Relaxed point defects in DyCu7Al5 (Imm2)

Each is one defect in a periodic cell, named by the atoms that it adds and removes. Nearby atoms may have rearranged, and its site needn't be the most stable one. Unless it was free, the lattice is the bulk crystal's, which may come from another functional.

One Dy vacancy (Al20Cu28Dy3), relaxed in r2SCAN:
51
Lattice="5.1019 0 -8.385 5.1019 0 8.385 -5.1019 -8.6378 0" pbc="T T T"
Cu 2.551 -4.319 -7.144
Al 1.273 -6.366 -6.255
Al 3.829 -2.272 -6.255
Cu 5.102 0 -5.601
Cu 2.55 -7.371 -4.204
Cu 0 -6.187 -4.154
Dy 2.551 -4.319 -4.183
Cu 5.102 -2.451 -4.154
Cu 2.552 -1.267 -4.204
Cu 5.102 0 -3.015
Al 0 -4.3 -2.321
Al 5.102 -4.338 -2.321
Al -1.286 -6.563 -2.083
Al 1.286 -6.563 -2.083
Al 3.816 -2.075 -2.083
Al 6.388 -2.075 -2.083
Al 3.822 -6.597 -2.04
Al 1.28 -2.04 -2.04
Cu 2.582 0 -1.796
Cu 7.621 0 -1.796
Cu 2.551 -4.319 -1.282
Cu -2.52 -6.707 0.041
Cu 2.52 -6.707 0.041
Cu 0 -5.591 -0.002
Cu 5.102 -5.613 -0.003
Cu 0 -3.024 -0.003
Cu 5.102 -3.047 -0.002
Cu 2.582 -1.931 0.041
Cu 7.622 -1.931 0.041
Dy 5.102 0 0
Cu 2.551 -4.319 1.241
Al 2.462 0 1.717
Al 7.742 0 1.717
Al -1.267 -6.422 2.132
Al 1.267 -6.422 2.132
Al 3.829 -6.366 2.13
Al 1.273 -2.272 2.13
Al 3.834 -2.215 2.132
Al 6.369 -2.215 2.132
Cu 0 -4.336 2.385
Cu 5.102 -4.302 2.385
Cu 5.102 0 2.917
Cu 2.552 -7.371 4.181
Dy 2.551 -4.319 4.202
Cu 2.55 -1.267 4.181
Cu 0 -6.208 4.253
Cu 5.102 -2.43 4.253
Cu 5.102 0 5.459
Al 1.28 -6.597 6.345
Al 3.822 -2.04 6.345
Cu 2.551 -4.319 7.103

One Cu vacancy (Al20Cu27Dy4), relaxed in r2SCAN:
51
Lattice="5.1019 0 -8.385 5.1019 0 8.385 -5.1019 -8.6378 0" pbc="T T T"
Cu 2.616 -4.367 -7.163
Al 1.355 -6.463 -6.285
Al 3.901 -2.315 -6.333
Al 5.054 -0.001 -5.264
Cu 2.669 -1.27 -4.262
Cu 0.064 -6.2 -4.165
Dy 2.605 -4.321 -4.212
Cu 5.166 -2.439 -4.165
Cu 2.544 -7.34 -4.13
Cu 5.22 -0.001 -2.873
Al 0.06 -4.306 -2.33
Al 5.162 -4.333 -2.33
Al -1.239 -6.563 -2.096
Al 3.863 -2.076 -2.096
Al 1.33 -2.013 -2.129
Al 1.319 -6.552 -2.014
Al 3.864 -6.562 -2.043
Al 6.421 -2.087 -2.014
Cu 2.64 -0.001 -1.789
Cu 7.685 -0.001 -1.771
Cu 2.596 -4.319 -1.304
Cu 2.606 -6.782 0.044
Cu -2.494 -6.698 0.008
Cu -0.051 -5.591 0.01
Cu 5.254 -5.588 -0.027
Cu 0.152 -3.051 -0.027
Cu 5.051 -3.048 0.01
Cu 2.608 -1.941 0.008
Cu 7.708 -1.857 0.044
Dy 0.115 -0.001 0.033
Dy 5.105 -0.001 0.046
Cu 2.616 -4.272 1.222
Al 7.726 -0.001 1.792
Al 1.311 -6.375 2.092
Al 3.901 -6.324 2.052
Al 6.413 -2.263 2.092
Al 1.355 -2.176 2.1
Al -1.232 -6.613 2.151
Al 3.87 -2.026 2.151
Cu 0.045 -4.347 2.376
Cu 5.147 -4.292 2.376
Cu 5.478 -0.001 2.973
Cu 2.669 -7.369 4.123
Cu 0.034 -6.2 4.221
Dy 2.605 -4.318 4.173
Cu 5.135 -2.439 4.221
Cu 2.544 -1.299 4.255
Cu 4.956 -0.001 5.404
Al 1.33 -6.626 6.256
Al 3.864 -2.077 6.342
Cu 2.596 -4.32 7.081

One Al vacancy (Al19Cu28Dy4), relaxed in r2SCAN:
51
Lattice="5.1019 0 -8.385 5.1019 0 8.385 -5.1019 -8.6378 0" pbc="T T T"
Cu 2.68 -4.319 -7.153
Al 1.267 -6.366 -6.3
Al 3.83 -2.239 -6.222
Cu 5.102 0 -5.488
Cu 2.452 -7.362 -4.186
Cu 0 -6.247 -4.171
Dy 2.498 -4.319 -4.164
Cu 2.452 -1.276 -4.186
Cu 5.102 -2.455 -4.141
Cu 0 -8.585 -2.951
Al 5.102 -4.319 -2.382
Al 3.805 -6.59 -2.098
Al 3.805 -2.048 -2.098
Al 6.398 -2.048 -2.098
Al -1.262 -6.386 -2.045
Al 1.262 -6.386 -2.045
Al 1.262 -2.252 -2.045
Cu 2.551 0 -1.83
Cu 7.653 0 -1.83
Cu 2.837 -4.319 -1.217
Dy 0 -8.631 -0.013
Cu -2.538 -6.763 0.034
Cu 2.538 -6.763 0.034
Cu 5.102 -5.592 -0.048
Cu 5.102 -3.046 -0.048
Cu 2.538 -1.875 0.034
Cu 7.666 -1.875 0.034
Cu 0 -5.608 0.07
Cu 0 -3.029 0.07
Cu 2.422 -4.319 1.232
Al 2.551 0 1.877
Al 7.653 0 1.877
Al 3.835 -6.366 2.085
Al 3.835 -2.271 2.085
Al 6.369 -2.271 2.085
Al -1.272 -6.399 2.163
Al 1.272 -6.399 2.163
Al 1.272 -2.239 2.163
Cu 0 -4.319 2.425
Cu 5.102 -4.319 2.396
Cu 5.102 0 2.897
Cu 2.65 -7.362 4.199
Cu 0 -6.182 4.244
Dy 2.604 -4.319 4.221
Cu 5.102 -2.39 4.214
Cu 2.65 -1.276 4.199
Cu 5.102 -0.053 5.434
Al 1.296 -6.59 6.287
Al 3.84 -2.252 6.34
Cu 2.265 -4.319 7.168
Dy 5.102 -0.007 8.372
